Relaxed surfaces of KCB4N3 (Cmcm)

Miller indices refer to the conventional cell with roughly a = 5.1 Å, b = 8.8 Å, c = 11.2 Å. A slab's termination, or an adsorbate's site, needn't be the most stable one. Unless it was free, the lattice is the bulk crystal's, which may come from another functional.

A (131) slab (40 B, 10 C, 10 K and 30 N atoms), relaxed in r2SCAN with the first 36 atoms held:
90
Lattice="8.868 0 0 4.433 11.0247 0 0 0 27.4048" pbc="T T F"
K 8.868 10.431 11.514
N 1.487 2.017 12.122
B 2.954 2.017 12.122
N 5.919 2.016 12.127
B 7.396 2.015 12.129
B 3.681 7.525 12.142
N 9.602 7.524 12.146
C 5.165 7.523 12.15
B 8.118 7.521 12.156
K 4.435 4.621 12.759
B 0.752 1.721 13.361
C 3.705 1.72 13.368
B 5.189 1.718 13.376
N 8.137 1.719 13.372
N 2.951 7.226 13.391
B 5.916 7.225 13.396
N 7.383 7.225 13.395
B 10.342 7.227 13.389
K 4.435 9.836 14.004
N 1.486 1.422 14.616
B 2.963 1.421 14.618
N 5.922 1.423 14.612
B 7.389 1.423 14.611
B 3.685 6.927 14.646
N 5.169 6.929 14.636
B 8.116 6.931 14.631
C 9.601 6.928 14.64
K 8.87 4.027 15.248
B 0.756 1.123 15.866
N 3.704 1.125 15.861
B 5.187 1.127 15.851
C 8.14 1.125 15.857
N 2.95 6.631 15.885
B 5.909 6.633 15.879
N 7.386 6.632 15.881
B 10.351 6.631 15.886
K 3.887 5.85 7.427
K 7.102 0.22 7.842
N 8.135 2.754 8.296
C 3.645 3.289 8.278
N 7.328 8.426 8.349
N 11.926 8.431 8.385
B 9.374 2.68 8.746
B 4.906 2.957 8.741
B 10.65 8.291 8.715
B 6.106 8.361 8.777
N 5.905 2.539 9.629
B 7.387 2.554 9.583
B 3.019 2.738 9.561
B 8.074 8.114 9.577
C 9.568 8.077 9.606
N 1.528 2.575 9.654
B 3.684 8.147 9.682
N 5.135 8.123 9.697
K 8.791 5.186 10.312
N 3.707 2.336 10.855
B 5.177 2.289 10.908
C 8.128 2.307 10.86
B 9.622 2.26 10.913
B 5.932 7.813 10.945
N 7.397 7.82 10.88
B 10.341 7.805 10.913
N 11.806 7.834 10.905
B 7.361 0.782 17.042
N 1.502 0.777 17.076
B 2.971 0.804 17.08
N 5.912 0.795 17.101
B 3.695 6.286 17.067
C 5.184 6.319 17.14
B 8.133 6.327 17.088
N 9.604 6.311 17.141
B 0.761 0.37 18.273
N 8.166 0.38 18.257
N 2.916 5.933 18.297
N 7.41 5.935 18.333
C 3.736 0.48 18.39
B 5.218 0.464 18.352
B 5.935 5.861 18.365
B 10.291 5.993 18.462
B 3.939 5.589 19.133
B 2.635 0.127 19.216
B 7.204 0.221 19.191
K 4.597 8.452 19.24
B 8.411 5.752 19.3
N 5.804 10.892 19.49
N 5.976 0.147 19.625
N 5.167 5.431 19.592
K 9.047 8.669 19.564
C 9.678 5.856 19.842
K 4.955 2.765 20.25

A (201) slab (40 B, 10 C, 10 K and 30 N atoms), relaxed in r2SCAN with the first 36 atoms held:
90
Lattice="8.8649 0 0 4.4324 11.0249 0 0 0 27.3988" pbc="T T F"
B 3.706 2.313 11.515
N 5.183 2.31 11.526
B 8.138 2.308 11.535
N 9.615 2.31 11.525
N 5.893 7.823 11.525
B 7.364 7.823 11.525
C 10.326 7.823 11.525
B 11.81 7.823 11.525
K 8.865 10.43 12.148
B 1.487 2.013 12.771
C 2.971 2.013 12.771
B 5.934 2.013 12.771
N 7.404 2.013 12.771
N 3.682 7.525 12.771
B 5.159 7.528 12.761
N 8.115 7.526 12.77
B 9.592 7.523 12.781
K 4.432 4.621 13.393
N 0.75 1.716 14.016
B 3.706 1.713 14.026
N 5.183 1.716 14.015
B 8.138 1.718 14.006
B 2.931 7.228 14.016
C 5.894 7.228 14.016
B 7.378 7.228 14.016
N 10.326 7.228 14.016
K 4.432 9.836 14.638
B 1.501 1.418 15.261
N 2.972 1.418 15.261
B 5.919 1.418 15.261
C 7.404 1.418 15.261
N 3.682 6.931 15.261
B 5.159 6.929 15.271
N 8.115 6.931 15.261
B 9.592 6.933 15.251
K 8.865 4.026 15.883
K 8.915 0.54 7.077
K 4.423 5.747 7.345
C 3.038 3.406 7.64
N 7.427 2.794 7.676
N 8.152 8.793 7.768
N 3.579 8.864 7.82
B 1.774 3.136 8.118
B 4.843 8.643 8.134
B 6.197 2.803 8.154
B 9.382 8.75 8.166
B 3.663 2.915 8.943
N 5.156 2.785 9.047
B 8.152 2.752 8.972
N 9.641 2.765 9.033
C 5.919 8.261 8.967
B 7.403 8.411 8.963
N 10.347 8.528 9.107
B 11.805 8.52 9.078
B 1.514 2.516 10.308
N 2.977 2.581 10.259
B 5.926 2.59 10.311
C 7.414 2.651 10.283
N 3.683 8.128 10.299
B 5.152 8.069 10.276
N 8.101 8.141 10.281
B 9.565 8.165 10.319
K 8.978 5.243 10.45
N 0.761 1.073 16.514
B 3.695 1.148 16.501
B 8.162 1.135 16.471
N 5.171 1.17 16.516
C 10.314 6.627 16.527
B 2.943 6.655 16.466
N 5.894 6.659 16.545
B 7.354 6.671 16.472
K 9.057 9.262 17.045
N 7.374 0.909 17.734
N 3.716 6.41 17.733
N 8.095 6.39 17.747
B 1.446 0.661 17.772
C 2.935 0.748 17.79
B 5.918 0.958 17.77
B 9.586 6.365 17.83
B 5.205 6.402 17.853
B 8.327 0.498 18.604
B 2.664 6.258 18.609
B 4.008 0.669 18.718
B 7.105 6.203 18.713
N 0.673 0.169 18.952
N 5.283 0.733 19.051
N 10.316 6.142 19.097
C 5.825 6.138 19.24
K 4.611 3.626 19.36
K 5.404 8.748 20.137
